Relaxed structures from a DFT study of one Ta atom on free-standing monolayer InSe with one Se vacancy in the upper face

They can include metastable forms and reference structures, such as a clean host or a free molecule. Learned potentials proposed many of the starting structures, and made any amorphous part.

A slab (In32Se31Ta, net moment 3 μB), relaxed in r2SCAN+rVV10:
64
Lattice="16.0297 0 0 -8.0149 13.8821 0 0 0 19" pbc="T T F"
Se -3.895 13.798 6.629
Se 3.893 13.798 6.63
Se -2.013 3.547 6.681
Se 2.012 3.549 6.679
Se 8.013 13.824 6.679
Se -2.007 10.376 6.827
Se 2.007 10.376 6.827
Se -0.001 13.851 6.794
Se 6.021 3.49 6.871
Se 10.006 3.49 6.87
Se -0.001 6.934 6.879
Se 4.049 6.976 6.929
Se 8.014 6.982 6.913
Se 11.98 6.975 6.928
Se 6.118 10.488 7.054
Se 9.911 10.486 7.051
In 2.076 1.137 7.757
In 13.952 1.136 7.759
In 5.997 1.116 8.042
In 10.031 1.117 8.042
In 0 4.575 8.05
In 3.969 4.613 8.081
In 12.06 4.612 8.081
In -2.002 8.103 8.15
In 2.001 8.103 8.15
In 0 11.541 8.087
In -3.988 11.584 8.106
In 3.987 11.585 8.107
In 8.014 4.666 8.159
In 6.042 8.149 8.236
In 9.986 8.148 8.235
In 8.016 11.783 8.521
In 1.973 0.925 10.503
In 14.05 0.922 10.506
In 6.008 1.117 10.827
In 10.015 1.117 10.827
In 3.988 4.536 10.892
In 12.037 4.535 10.892
In -0.002 4.622 10.86
In 8.012 4.67 10.947
In -2.014 8.086 10.931
In 2.009 8.086 10.931
In -0.002 11.525 10.879
In -4.002 11.564 10.899
In 3.998 11.564 10.9
In 6.045 8.158 11.02
In 9.98 8.156 11.019
In 8.013 12.341 11.463
Se 3.961 0.046 12.075
Se 12.061 0.046 12.077
Se -0.003 13.86 12.12
Se 6.001 3.419 12.155
Se 10.024 3.418 12.155
Se -0.002 6.899 12.184
Se 3.986 6.851 12.182
Se 12.039 6.85 12.182
Se -2.003 10.4 12.194
Se 1.998 10.4 12.195
Se -6.031 10.523 12.201
Se 6.028 10.525 12.202
Se -1.817 3.281 12.291
Se 1.812 3.28 12.29
Se 8.013 6.937 12.305
Ta -0.002 1.399 12.371

A slab (In32Se31Ta, net moment 3 μB), relaxed in r2SCAN+rVV10:
64
Lattice="16.0297 0 0 -8.0149 13.8821 0 0 0 19" pbc="T T F"
Se 7.194 13.398 5.587
Ta 6.05 12.748 7.442
Se 5.643 10.269 7.615
Se 3.706 13.644 7.619
Se 1.803 10.302 7.93
Se 6.01 3.473 8.021
Se 10.054 3.481 7.996
Se -0.039 6.898 8.012
Se 8.04 6.968 7.999
Se -2.072 10.409 8.017
Se 3.897 0.025 8.128
Se 7.95 0.009 8.054
Se -1.941 3.43 8.053
Se 1.979 3.391 8.116
Se 3.985 6.892 8.056
Se 12.007 6.93 8.079
Se -6.015 10.478 8.052
In 14.606 1.03 9.148
In 10.018 1.158 9.237
In 6.014 8.105 9.241
In 3.749 11.425 9.206
In 8.165 12.07 9.158
In 5.944 1.18 9.334
In 3.998 4.571 9.336
In 8.027 4.634 9.268
In 12.078 4.582 9.314
In 1.943 8.041 9.29
In -2.005 8.101 9.31
In 10.011 8.162 9.317
In -0.087 11.551 9.291
In 1.805 1.068 9.437
In -0.001 4.627 9.354
In -4.02 11.574 9.363
In 10.153 1.168 12.032
In 14.417 1.198 12.002
In 6.089 8.217 12.036
In 4.086 11.615 11.977
In 8.253 11.901 12.017
In 5.976 1.184 12.118
In 4.013 4.586 12.119
In 8.034 4.641 12.06
In 12.098 4.616 12.096
In 0.045 4.668 12.141
In -1.952 8.127 12.103
In 2.026 8.13 12.07
In 10.047 8.17 12.099
In 0.037 11.574 12.071
In -3.951 11.586 12.15
In 1.629 0.934 12.357
Se 12.257 0.052 13.189
Se 6.173 10.598 13.192
Se 8.098 0.039 13.272
Se 10.054 3.468 13.316
Se -3.978 6.957 13.343
Se 4.082 6.998 13.272
Se 8.029 6.975 13.317
Se 2.102 10.47 13.303
Se 3.981 0.016 13.404
Se 2.002 3.435 13.399
Se -1.935 3.457 13.404
Se 6.055 3.497 13.391
Se 0.052 6.993 13.403
Se -1.932 10.429 13.405
Se -5.987 10.475 13.413

A slab (In32Se31Ta, net moment 3 μB), relaxed in r2SCAN+rVV10:
64
Lattice="16.0297 0 0 -8.0149 13.8821 0 0 0 19" pbc="T T F"
Se 0.14 0.09 6.283
Se 5.761 10.283 6.601
Se 3.767 13.728 6.597
Ta 6.086 12.771 6.83
Se 6.004 3.467 7.106
Se 1.96 3.465 7.206
Se 10.045 3.476 7.19
Se -0.051 6.901 7.18
Se 3.985 6.919 7.176
Se 8.033 6.962 7.192
Se -2.066 10.389 7.181
Se 1.938 10.375 7.16
Se -4.036 13.848 7.207
Se -0.034 13.876 7.174
Se 14.019 3.335 7.301
Se 11.997 6.928 7.268
Se 9.894 10.477 7.303
In 1.8 1.04 8.31
In 10.086 1.094 8.332
In 5.992 8.19 8.336
In 5.971 1.179 8.43
In 4.006 4.585 8.429
In 7.987 4.611 8.42
In 1.954 8.062 8.431
In -0.058 11.546 8.43
In 3.946 11.532 8.409
In -0.044 4.606 8.504
In 12.055 4.59 8.516
In -2.008 8.096 8.494
In 10.002 8.147 8.517
In -4.05 11.543 8.506
In 14.192 0.985 8.649
In 7.943 11.798 8.651
In 1.467 0.847 11.24
In 10.169 1.14 11.162
In 5.945 1.179 11.207
In 3.992 4.561 11.205
In 7.985 4.611 11.205
In 2.014 8.127 11.208
In 6.071 8.239 11.165
In 0.029 11.566 11.208
In 4.099 11.621 11.228
In 12.074 4.627 11.3
In -0.01 4.673 11.292
In -1.963 8.123 11.289
In 10.044 8.145 11.3
In -3.973 11.54 11.294
In 14.361 1.275 11.446
In 8.281 11.796 11.446
Se 3.851 0.043 12.373
Se 8.067 0.046 12.374
Se 1.961 3.315 12.369
Se 4.071 6.965 12.374
Se 12.19 0.045 12.499
Se 10.013 3.441 12.45
Se 6.001 3.467 12.525
Se 7.986 6.952 12.451
Se 2.073 10.454 12.47
Se 6.131 10.534 12.505
Se -3.983 6.956 12.552
Se 0.06 6.989 12.565
Se -1.933 10.441 12.564
Se -1.967 3.582 12.716
Se -5.897 10.39 12.717

A slab (In32Se31Ta, net moment 3 μB), relaxed in r2SCAN+rVV10:
64
Lattice="16.0297 0 0 -8.0149 13.8821 0 0 0 19" pbc="T T F"
Se 0.068 0.077 5.844
Se 1.884 10.359 5.846
Se 4.064 0.048 5.994
Se 12.069 0.053 6.015
Se 2.043 3.592 6.007
Se -0.037 6.938 6.02
Se -5.98 10.395 5.967
Se -2.03 10.404 5.993
Se 6.075 10.454 6.008
Se 8.038 0.049 6.105
Se 14.035 3.434 6.1
Se 6.038 3.536 6.099
Se 11.991 6.917 6.091
Se 10.005 3.498 6.166
Se 4.08 7.068 6.226
Se 7.939 7.021 6.271
In 3.918 11.529 7.037
In 2.022 1.231 7.21
In -4.018 11.603 7.244
In -0.018 11.55 7.244
In 8.109 11.706 7.207
In 10.093 1.144 7.334
In 6.003 1.211 7.346
In 0.008 4.643 7.325
In -2.023 8.106 7.308
In 1.933 8.137 7.303
In 14.146 1.091 7.363
In 12.064 4.617 7.387
In 4.023 4.689 7.368
In 10.04 8.157 7.377
In 8.003 4.667 7.451
In 6.011 8.312 7.594
In 3.797 11.141 9.774
In 1.781 1.153 10.021
In -4.056 11.611 10.022
In -0.097 11.554 10.03
In 7.986 11.688 10.011
In 14.747 0.876 10.133
In 9.997 1.149 10.139
In 5.928 1.224 10.136
In -0.012 4.612 10.113
In 4.02 4.693 10.147
In -2.057 8.093 10.1
In 1.89 8.068 10.101
In 12.087 4.531 10.167
In 7.988 4.705 10.233
In 10.006 8.148 10.16
In 5.959 8.684 10.469
Se 3.849 0.043 11.299
Se 14.114 3.249 11.332
Se -2.089 10.437 11.339
Se -6.059 10.538 11.338
Se 10.037 3.431 11.448
Se 2.003 3.455 11.353
Se -0.08 6.917 11.406
Se 12.007 6.899 11.398
Se 3.973 7.052 11.353
Se 7.956 7.08 11.426
Se 1.85 10.403 11.365
Se 4.339 13.732 11.354
Se -0.039 13.861 11.353
Se 5.987 3.505 11.472
Ta 5.744 11.695 11.648
Se 5.966 9.946 13.156

A slab (In32Se31Ta, net moment 3 μB), relaxed in r2SCAN+rVV10:
64
Lattice="16.0297 0 0 -8.0149 13.8821 0 0 0 19" pbc="T T F"
Se 11.979 0.054 6.209
Se 1.683 10.243 6.16
Se 2.006 3.455 6.541
Se 13.958 3.533 6.459
Se -0.136 6.875 6.544
Se 6.018 10.485 6.548
Se -0.039 13.861 6.502
Se 6.014 3.498 6.574
Se 9.987 3.521 6.597
Se 4.005 6.952 6.588
Se 11.872 7.019 6.647
Se -2.239 10.396 6.586
Se -4.016 13.863 6.608
Se 7.977 7.029 6.719
Se 7.999 13.81 6.89
Se 9.646 10.629 7.221
In 3.714 11.523 7.213
In 10.055 1.11 7.651
In 13.88 1.21 7.703
In 1.896 8.076 7.701
In -0.109 11.492 7.683
In 6.007 1.169 7.824
In -0.032 4.554 7.796
In 3.983 4.618 7.848
In 7.981 4.668 7.891
In 12.015 4.672 7.852
In -2.092 8.093 7.868
In 5.93 8.224 7.891
In 2.063 1.2 7.961
In -4.09 11.642 8.044
In 9.945 8.171 8.07
In 7.455 11.697 8.546
In 3.669 11.145 9.947
In 14.124 0.915 10.491
In 10.177 1.122 10.452
In 1.931 7.95 10.5
In 0.016 11.49 10.482
In 6.218 1.205 10.601
In 0.037 4.445 10.584
In 4.075 4.621 10.638
In 12.114 4.587 10.646
In 8.068 4.709 10.668
In -2.013 8.04 10.656
In 5.993 8.42 10.725
In 2.319 1.085 10.764
In 10.036 8.213 10.836
In -3.836 11.618 10.807
Ta 6.007 11.917 11.241
In -7.405 12.844 11.335
Se 1.994 10.277 11.733
Se 14.086 3.209 11.843
Se 10.091 3.38 11.836
Se -0.008 6.776 11.838
Se 4.007 6.994 11.819
Se 4.072 13.414 11.83
Se 0.229 13.814 11.76
Se 2.078 3.435 11.938
Se 6.1 3.496 11.923
Se -3.973 6.882 11.997
Se 7.954 7.027 11.951
Se -1.844 10.341 11.953
Se -5.906 10.595 12.033
Se 4.389 0.062 12.059
Se 6.287 10.231 12.84

A slab (In32Se31Ta, net moment 3 μB), relaxed in r2SCAN+rVV10:
64
Lattice="16.0297 0 0 -8.0149 13.8821 0 0 0 19" pbc="T T F"
Se 0.041 0.025 6.463
Se 1.843 10.32 6.646
Se 12.042 0.015 6.763
Se 1.968 3.532 6.848
Se 6.033 10.422 6.763
Se -3.973 13.822 6.848
Se 6.002 3.467 6.885
Se 10.007 3.492 6.909
Se -0.083 6.891 6.875
Se 3.995 6.933 6.866
Se 8.027 6.922 6.91
Se -2.09 10.367 6.875
Se -0.015 13.878 6.865
Se 11.983 6.92 6.993
Se 14.001 3.282 7.111
Se 9.841 10.486 7.111
In 3.892 11.503 7.796
In 1.915 1.107 7.945
In 5.984 1.142 8.146
In 10.062 1.123 8.068
In 3.98 4.614 8.146
In 1.948 8.089 8.063
In 6.002 8.155 8.068
In -0.037 11.527 8.062
In 14.188 0.795 8.247
In -0.038 4.596 8.187
In 7.987 4.613 8.193
In 12.019 4.572 8.224
In -2.022 8.089 8.2
In 9.967 8.125 8.224
In -4.055 11.554 8.186
In 7.781 11.893 8.247
In 3.763 11.429 10.563
In 1.445 0.836 10.725
Ta 6.7 13.124 10.668
In 5.913 1.137 10.929
In 10.098 1.163 10.851
In 3.94 4.554 10.929
In 2.013 8.133 10.857
In 6.055 8.166 10.851
In 0.034 11.561 10.857
In 7.964 4.599 10.99
In 11.968 4.666 11.001
In 0.049 4.783 10.97
In 10.024 8.034 11.001
In -1.974 8.116 10.993
In -3.849 11.535 10.97
In 14.467 1.769 11.401
In 8.764 11.647 11.401
Se 5.991 10.732 11.828
Se 4.273 13.707 11.827
Se 3.767 0.014 12.051
Se 8.048 0.006 12.109
Se 1.894 3.258 12.052
Se 4.028 6.969 12.109
Se 5.947 3.435 12.244
Se 10.002 3.418 12.249
Se 7.96 6.956 12.249
Se 2.003 10.413 12.183
Se -3.991 6.952 12.281
Se 0.082 7.044 12.274
Se -1.875 10.433 12.273
Se -2.002 3.949 12.537
Se -5.597 10.176 12.537

A slab (In32Se31Ta, net moment 3 μB), relaxed in r2SCAN+rVV10:
64
Lattice="16.0297 0 0 -8.0149 13.8821 0 0 0 19" pbc="T T F"
Se 0.277 0.071 6.382
Se 11.833 0.024 6.488
Se 2.077 3.574 6.529
Se -3.874 13.864 6.604
Se 6.048 3.543 6.706
Se -0.012 6.866 6.74
Se 4.034 7.028 6.714
Se 8.034 7.033 6.724
Se -5.839 10.368 6.672
Se -1.961 10.356 6.698
Se 8.073 0.004 6.792
Se 10.001 3.501 6.765
Se 12.045 6.86 6.784
Se 1.976 10.378 6.808
Se 14.028 3.137 6.996
Se 6.022 10.644 7.142
In 14.109 0.564 7.87
In 6.037 1.205 7.947
In 2.165 1.271 7.853
In 0.055 4.498 7.941
In 4.005 4.67 7.946
In 8.434 11.799 7.907
In 10.073 1.199 8.05
In 8.021 4.71 8.014
In 1.982 8.035 8.036
In -1.985 8.06 8.02
In 6.031 8.111 8.041
In 10.067 8.102 8.044
In -3.885 11.612 7.99
In -0.049 11.561 8.033
In 12.054 4.534 8.06
In 3.72 11.826 8.083
Ta 6.155 11.905 9.611
In 2.127 1.039 10.685
In 6.056 1.226 10.715
In 0.013 4.413 10.708
In 3.963 4.588 10.749
In 11.995 4.547 10.83
In 8.004 4.744 10.803
In -2.033 8.031 10.803
In 1.921 7.984 10.817
In 5.935 8.074 10.801
In 9.965 8.242 10.833
In -0.121 11.536 10.812
In -3.968 11.608 10.794
In 10.009 1.197 10.878
In 8.477 12.699 10.884
In 13.754 0.473 11.002
In 3.631 11.782 11.108
Se 14.033 3.027 11.781
Se 5.92 10.553 11.799
Se 4.166 0.041 12.049
Se 2.013 3.321 12.025
Se 6.011 3.525 12.025
Se -0.076 6.734 12.033
Se -6.099 10.638 11.978
Se -0.043 13.877 12.027
Se 9.942 3.529 12.12
Se 3.958 6.896 12.088
Se 11.968 6.916 12.057
Se 7.978 7.055 12.113
Se -2.066 10.336 12.104
Se 1.796 10.282 12.147
Se 11.641 0.079 12.618

A slab (In32Se31Ta, net moment 3 μB), relaxed in r2SCAN+rVV10:
64
Lattice="16.0297 0 0 -8.0149 13.8821 0 0 0 19" pbc="T T F"
Se -2.009 3.504 6.675
Se 2.006 3.504 6.675
Se -3.985 13.836 6.722
Se 3.981 13.836 6.722
Se 6.005 3.442 6.79
Se 10.021 3.442 6.79
Se -0.002 6.931 6.801
Se 4.015 6.947 6.778
Se 8.013 6.922 6.799
Se 12.012 6.947 6.777
Se -2.021 10.401 6.823
Se 2.017 10.401 6.823
Se -0.002 13.846 6.768
Se 6.086 10.454 6.9
Se 9.94 10.454 6.9
Se 8.013 13.86 7.113
In 6 1.107 8.034
In 10.025 1.107 8.034
In -0.002 4.576 8.013
In 3.98 4.614 8.025
In 12.046 4.614 8.025
In 6.014 8.104 8.048
In 10.013 8.103 8.047
In 2.136 1.249 8.071
In 13.89 1.248 8.069
In 8.013 4.595 8.054
In -2.011 8.077 8.067
In 2.008 8.077 8.067
In -4.038 11.572 8.066
In -0.002 11.554 8.077
In 4.034 11.571 8.067
In 8.013 11.55 8.464
In 6.026 1.102 10.822
In 10 1.102 10.823
In 13.861 1.142 10.85
In -0.002 4.534 10.815
In 8.013 4.543 10.834
In 3.978 4.576 10.817
In 12.049 4.575 10.817
In 6.045 7.965 10.834
In 9.982 7.964 10.833
In -2.008 8.057 10.847
In 2.004 8.056 10.847
In 2.164 1.145 10.852
In -0.002 11.537 10.864
In -3.976 11.612 10.866
In 3.971 11.611 10.867
Ta 8.01 10.688 11.203
In 8.015 13.353 11.218
Se 5.99 3.419 12.09
Se 10.036 3.419 12.09
Se 14.021 3.444 12.149
Se -0.002 6.869 12.088
Se 4.012 6.891 12.116
Se 12.014 6.891 12.116
Se -2.005 10.368 12.135
Se 2 10.367 12.135
Se -0.002 13.847 12.132
Se 2.005 3.447 12.15
Se 8.013 6.827 12.178
Se -3.912 13.856 12.226
Se 3.908 13.855 12.226
Se -5.889 10.274 12.321
Se 5.882 10.274 12.325

A slab (In32Se31Ta, net moment 3 μB), relaxed in r2SCAN+rVV10:
64
Lattice="16.0297 0 0 -8.0149 13.8821 0 0 0 19" pbc="T T F"
Se 0.129 0.07 6.469
Se 2.058 3.577 6.596
Se -5.951 10.403 6.65
Se -3.884 13.87 6.596
Se -1.978 3.52 6.65
Se 6.056 3.492 6.737
Se -3.993 6.945 6.743
Se 0.035 6.987 6.703
Se -1.943 10.412 6.703
Se 8.115 0.019 6.815
Se 12.135 0.028 6.839
Se 10.039 3.453 6.816
Se 4.077 7.012 6.814
Se 8.013 6.962 6.816
Se 2.06 10.44 6.79
Se 6.095 10.489 6.839
In 2.119 1.219 7.841
In 14.281 1.216 7.941
In 0.042 4.646 7.933
In -3.967 11.589 7.932
In 8.197 11.753 7.94
In 6.031 1.161 7.985
In 4.025 4.636 7.985
In 12.083 4.628 8.013
In -1.977 8.11 7.995
In 2.013 8.109 8.033
In 10.053 8.143 8.012
In 0.018 11.565 8.033
In 10.124 1.149 8.094
In 8.028 4.631 8.065
In 6.06 8.187 8.094
In 4.063 11.597 8.052
In 1.734 0.999 10.631
In 14.518 0.948 10.718
In -0.035 4.572 10.723
In -4.07 11.56 10.722
In 8.082 12.088 10.718
In 5.913 1.147 10.768
In 3.954 4.541 10.768
In 12.052 4.573 10.793
In 1.938 8.024 10.813
In -2.031 8.078 10.784
In 9.99 8.144 10.793
In -0.094 11.542 10.813
In 3.809 11.451 10.843
In 9.997 1.146 10.894
In 7.994 4.611 10.851
In 5.994 8.078 10.893
Se 3.853 0.005 11.957
Se 1.935 3.33 11.958
Se 14.052 3.323 11.975
Se 11.991 6.919 12.042
Se 9.907 10.5 11.975
Se 5.971 3.443 12.081
Se 10.03 3.472 12.122
Se -0.058 6.861 12.062
Se 3.96 6.865 12.07
Se 8.025 6.944 12.122
Se 1.849 10.318 12.136
Se -2.099 10.396 12.062
Se -0.087 13.873 12.07
Se 5.704 10.279 12.529
Ta 6.009 12.721 12.489
Se 3.742 13.676 12.531

A slab (In32Se31Ta, net moment 3 μB), relaxed in r2SCAN+rVV10:
64
Lattice="16.0297 0 0 -8.0149 13.8821 0 0 0 19" pbc="T T F"
Se -1.987 3.795 6.48
Se -7.969 13.831 6.502
Se -5.772 10.299 6.649
Se 2.047 3.468 6.729
Se -3.99 6.953 6.74
Se 0.071 7.009 6.718
Se -1.901 10.4 6.718
Se -3.932 13.87 6.693
Se 6.035 3.487 6.765
Se 8.105 0.009 6.865
Se 10.023 3.427 6.85
Se 4.094 7.012 6.892
Se 7.979 6.999 6.85
Se 2.01 10.398 6.898
Se 4.129 13.801 7.019
Se 6.019 10.616 7.053
In 14.338 1.654 7.778
In 6.02 1.165 8.031
In 0.079 4.699 7.954
In 12.036 4.66 8.022
In -1.964 8.1 8.017
In -3.852 11.597 8.009
In 8.531 11.557 7.991
In 2.013 1.093 8.058
In 4.021 4.618 8.055
In 8.003 4.644 8.078
In 2.024 8.051 8.139
In 10.061 8.055 8.075
In -0.023 11.583 8.129
In 10.098 1.138 8.201
In 6.054 8.205 8.236
In 3.808 11.478 8.348
Ta 6.281 12.968 8.633
In -0.033 4.47 10.737
In 13.729 0.791 10.787
In 5.922 1.14 10.816
In 3.94 4.523 10.843
In 12.012 4.55 10.814
In -2.008 8.038 10.806
In -4.029 11.557 10.797
In 1.601 0.726 10.933
In 7.964 4.633 10.864
In 1.964 8.003 10.915
In 9.97 8.132 10.853
In -0.058 11.527 10.911
In 7.751 12.1 10.942
In 9.98 1.096 10.999
In 6 8.2 11.036
In 4.067 11.591 11.21
Se 14.009 3.188 11.936
Se 9.838 10.549 11.894
Se 1.91 3.25 11.98
Se 5.976 3.438 12.126
Se 9.991 3.486 12.126
Se -0.066 6.775 12.077
Se 3.982 6.856 12.144
Se 12.003 6.893 12.056
Se -2.075 10.328 12.114
Se -4.065 13.839 12.068
Se -0.114 13.853 12.149
Se 8.024 6.935 12.168
Se 1.93 10.327 12.171
Se 6.049 10.437 12.448
Se 3.823 13.862 12.52
